Relaxed structures from a DFT study of perovskite LaScO3; (111) film at +2% biaxial strain

They can include metastable forms, forms that only their symmetry keeps from distorting, and reference structures, such as a clean host or a free molecule. Many lattices were held, and may come from another functional. Learned potentials proposed many of the starting structures, and made any amorphous part.

A crystal, started in the perovskite structure (LaScO3), relaxed in PBEsol while clamped as a (111) film:
{"group": "P2_1/c", "cell": {"a": 5.631, "b": 5.809, "c": 9.753, "beta": 123.34}, "sites": [["La", "4e", 0.2661, 0.5473, 0.7525], ["O", "4e", 0.1503, 0.5353, 0.2513], ["O", "4e", 0.2599, 0.2056, 0.0558], ["O", "4e", 0.3495, 0.703, 0.0536], ["Sc", "2b", 0.5, 0, 0], ["Sc", "2c", 0, 0, 0.5]]}

A crystal, started in the perovskite structure (LaScO3), relaxed in r2SCAN+rVV10 while clamped as a (111) film:
{"group": "P2_1/c", "cell": {"a": 5.657, "b": 5.83, "c": 9.792, "beta": 123.39}, "sites": [["La", "4e", 0.2645, 0.5452, 0.7521], ["O", "4e", 0.1532, 0.533, 0.2512], ["O", "4e", 0.2572, 0.2054, 0.0536], ["O", "4e", 0.348, 0.7032, 0.052], ["Sc", "2b", 0.5, 0, 0], ["Sc", "2c", 0, 0, 0.5]]}

A crystal, started in the perovskite structure (LaScO3), relaxed in LDA while clamped as a (111) film:
{"group": "P2_1/c", "cell": {"a": 5.589, "b": 5.76, "c": 9.661, "beta": 123.36}, "sites": [["La", "4e", 0.2656, 0.5473, 0.7524], ["O", "4e", 0.1523, 0.5339, 0.2514], ["O", "4e", 0.2589, 0.2059, 0.0547], ["O", "4e", 0.3485, 0.7032, 0.0528], ["Sc", "2b", 0.5, 0, 0], ["Sc", "2c", 0, 0, 0.5]]}
